Relaxed point defects in Co3Al5O12 (R3)

Each is one defect in a periodic cell, named by the atoms that it adds and removes. Nearby atoms may have rearranged, and its site needn't be the most stable one. Unless it was free, the lattice is the bulk crystal's, which may come from another functional.

One interstitial K atom (Al20Co12KO48, charge +1), loosely relaxed in r2SCAN:
81
Lattice="-9.5207 0 0 -4.7604 -8.2452 0 -4.7604 -2.7484 8.6582" pbc="T T T"
Co -2.378 -1.376 0.097
Al -11.899 -6.872 0.22
Al -7.105 -6.844 0.231
Al -9.511 -2.793 0.232
Al -4.801 -2.735 0.231
O -12.62 -8.34 1.084
O -10.268 -6.761 1.083
O -5.487 -6.707 1.107
O -12.811 -5.515 1.083
O -8.072 -5.539 1.059
O -10.202 -4.262 1.106
O -5.448 -4.226 1.059
O -7.896 -2.608 1.059
O -5.727 -1.402 1.106
O -7.812 -8.307 1.186
O -3.181 -2.614 1.187
O -10.425 -1.451 1.187
Co -7.139 -4.124 1.862
Co -9.532 -8.254 1.996
Co -14.281 -8.231 1.997
Co -11.885 -4.13 1.996
Al -9.532 -5.519 2.365
Al -4.732 -5.499 2.364
Al -7.15 -1.352 2.365
Al -2.377 -1.375 2.505
O -6.415 -5.421 3.146
O -8.624 -4.101 3.145
O -6.375 -2.848 3.145
O -8.812 -6.999 3.215
O -3.811 -4.136 3.216
O -8.792 -1.236 3.215
O -10.994 -8.26 3.256
O -6.209 -8.252 3.275
O -13.552 -6.961 3.256
O -11.15 -5.395 3.256
O -11.178 -2.864 3.274
O -4.027 -1.253 3.274
Al -11.899 -6.872 4.077
Al -7.155 -6.893 4.053
Al -4.73 -2.751 4.053
Al -9.529 -2.723 4.055
Al -7.139 -4.122 4.237
Al -14.278 -8.24 4.592
Al -9.525 -8.248 4.593
Al -11.894 -4.127 4.592
O -7.968 -5.691 5.186
O -5.363 -4.057 5.184
O -8.079 -2.621 5.184
O -10.216 -9.75 5.403
O -15.002 -9.725 5.393
O -12.637 -8.103 5.398
O -7.876 -8.133 5.393
O -15.233 -6.89 5.403
O -10.463 -6.894 5.399
O -12.597 -5.617 5.399
O -10.247 -3.975 5.403
O -12.816 -2.757 5.393
Co -16.659 -9.62 6.327
Co -11.876 -9.567 6.327
Co -14.245 -5.543 6.328
Co -9.576 -5.504 6.328
K -7.137 -4.122 6.525
Al -7.134 -6.981 6.701
Al -11.898 -6.871 6.688
Al -9.616 -2.699 6.702
Al -4.664 -2.69 6.7
O -13.329 -9.678 7.567
O -8.563 -9.618 7.587
O -15.944 -8.387 7.587
O -11.196 -8.314 7.584
O -13.499 -6.759 7.585
O -8.752 -6.707 7.567
O -11.001 -5.542 7.585
O -13.615 -4.229 7.567
O -11.188 -2.61 7.587
O -6.177 -5.718 7.73
O -9 -4.159 7.729
O -6.238 -2.492 7.728
Co -14.269 -8.268 8.471
Co -9.505 -8.228 8.471
Co -11.922 -4.121 8.471

One interstitial K atom (Al20Co12KO48, charge -1), loosely relaxed in r2SCAN:
81
Lattice="-9.5207 0 0 -4.7604 -8.2452 0 -4.7604 -2.7484 8.6582" pbc="T T T"
K -2.408 -4.09 0.082
Al -11.911 -6.95 0.199
Al -7.148 -6.849 0.187
Al -9.453 -2.688 0.19
Al -4.859 -2.667 0.194
O -12.63 -8.368 1.074
O -7.855 -8.281 1.088
O -10.29 -6.698 1.068
O -5.549 -6.746 1.089
O -8.043 -5.521 1.088
O -5.435 -4.21 1.06
O -7.868 -2.594 1.074
O -10.48 -1.41 1.065
O -5.731 -1.351 1.074
O -10.05 -4.129 1.248
O -3.319 -2.449 1.23
O -12.848 -5.722 1.25
Co -14.302 -8.251 1.972
Co -9.546 -8.21 1.972
Co -7.127 -4.101 1.969
Co -11.896 -4.121 2.285
Al -9.493 -5.466 2.387
Al -4.766 -5.518 2.384
Al -7.152 -1.357 2.366
Al -2.423 -1.34 2.385
O -6.238 -8.252 3.215
O -11.02 -8.236 3.236
O -8.809 -6.95 3.213
O -6.394 -5.369 3.215
O -6.406 -2.816 3.229
O -8.783 -1.273 3.234
O -13.577 -6.989 3.275
O -3.9 -4.17 3.347
O -8.578 -4.111 3.272
O -11.203 -2.764 3.345
O -4.051 -1.222 3.275
O -11.086 -5.398 3.36
Al -7.146 -6.856 3.952
Al -11.918 -6.873 4.094
Al -9.512 -2.732 4.094
Al -4.774 -2.718 4.091
Al -14.28 -8.237 4.561
Al -9.541 -8.233 4.56
Al -7.144 -4.093 4.558
Al -11.91 -4.106 4.683
O -7.861 -8.122 5.286
O -15.216 -6.844 5.293
O -7.882 -5.601 5.289
O -14.964 -9.718 5.372
O -10.225 -9.702 5.394
O -12.665 -8.099 5.396
O -10.487 -6.901 5.369
O -12.589 -5.611 5.403
O -10.267 -3.939 5.402
O -5.516 -3.942 5.368
O -12.869 -2.762 5.403
O -8.073 -2.762 5.394
Co -16.647 -9.636 6.275
Co -11.906 -9.603 6.32
Co -9.57 -5.481 6.264
Co -14.267 -5.444 6.271
Al -7.149 -6.859 6.401
Al -11.92 -6.865 6.686
Al -9.514 -2.732 6.684
Al -4.774 -2.715 6.684
O -15.872 -8.396 7.388
O -8.898 -6.783 7.355
O -6.201 -5.381 7.381
O -13.347 -9.663 7.567
O -8.578 -9.65 7.569
O -11.245 -8.324 7.57
O -13.535 -6.693 7.568
O -10.998 -5.513 7.551
O -13.589 -4.189 7.551
O -8.859 -4.217 7.563
O -11.143 -2.604 7.553
O -6.373 -2.568 7.569
Co -9.562 -8.278 8.462
Co -14.231 -8.238 8.468
Co -11.916 -4.103 8.455
Co -7.181 -4.04 8.471

One interstitial K atom (Al20Co12KO48, atomic moments summing to 1 μB), loosely relaxed in r2SCAN:
81
Lattice="-9.5207 0 0 -4.7604 -8.2452 0 -4.7604 -2.7484 8.6582" pbc="T T T"
Co -2.37 -1.416 0.108
Al -11.899 -6.871 0.218
Al -7.096 -6.865 0.216
Al -9.52 -2.782 0.249
Al -4.785 -2.733 0.231
O -12.606 -8.34 1.084
O -10.266 -6.762 1.079
O -5.484 -6.711 1.105
O -12.818 -5.527 1.086
O -8.066 -5.546 1.055
O -10.204 -4.271 1.108
O -5.456 -4.23 1.058
O -7.887 -2.614 1.06
O -5.728 -1.404 1.104
O -7.806 -8.313 1.169
O -3.231 -2.675 1.234
O -10.365 -1.456 1.226
Co -7.138 -4.131 1.869
Co -9.52 -8.255 1.989
Co -14.261 -8.241 2.006
Co -11.906 -4.148 2.011
Al -9.535 -5.521 2.366
Al -4.736 -5.507 2.367
Al -7.143 -1.353 2.365
Al -2.365 -1.39 2.464
O -8.623 -4.105 3.146
O -6.375 -2.851 3.145
O -8.805 -6.997 3.213
O -6.415 -5.421 3.151
O -3.819 -4.154 3.238
O -8.774 -1.234 3.232
O -10.994 -8.259 3.253
O -6.211 -8.257 3.281
O -13.547 -6.942 3.275
O -11.137 -5.412 3.272
O -11.182 -2.869 3.282
O -4.015 -1.251 3.275
Al -11.899 -6.874 4.087
Al -7.154 -6.892 4.059
Al -4.729 -2.753 4.053
Al -9.527 -2.722 4.054
Al -7.14 -4.123 4.25
Al -14.278 -8.231 4.585
Al -9.522 -8.241 4.58
Al -11.895 -4.13 4.588
O -7.958 -5.672 5.19
O -5.385 -4.049 5.194
O -8.075 -2.631 5.179
O -15 -9.72 5.393
O -10.204 -9.737 5.383
O -12.65 -8.089 5.394
O -7.877 -8.124 5.395
O -15.234 -6.888 5.407
O -10.467 -6.906 5.393
O -12.595 -5.605 5.409
O -10.258 -3.97 5.393
O -12.816 -2.755 5.393
Co -16.658 -9.612 6.323
Co -11.86 -9.554 6.318
Co -14.252 -5.536 6.334
Co -9.593 -5.496 6.325
K -7.152 -4.102 6.554
Al -7.134 -6.971 6.705
Al -11.907 -6.869 6.681
Al -9.622 -2.701 6.698
Al -4.666 -2.676 6.695
O -13.326 -9.68 7.557
O -8.555 -9.61 7.582
O -15.945 -8.382 7.586
O -11.203 -8.293 7.581
O -13.499 -6.751 7.589
O -8.757 -6.705 7.561
O -11.015 -5.555 7.585
O -13.617 -4.221 7.566
O -11.195 -2.601 7.582
O -10.963 -10.659 7.667
O -6.168 -5.737 7.734
O -9.083 -4.171 7.679
Co -14.264 -8.269 8.468
Co -9.51 -8.224 8.468
Co -11.922 -4.124 8.467
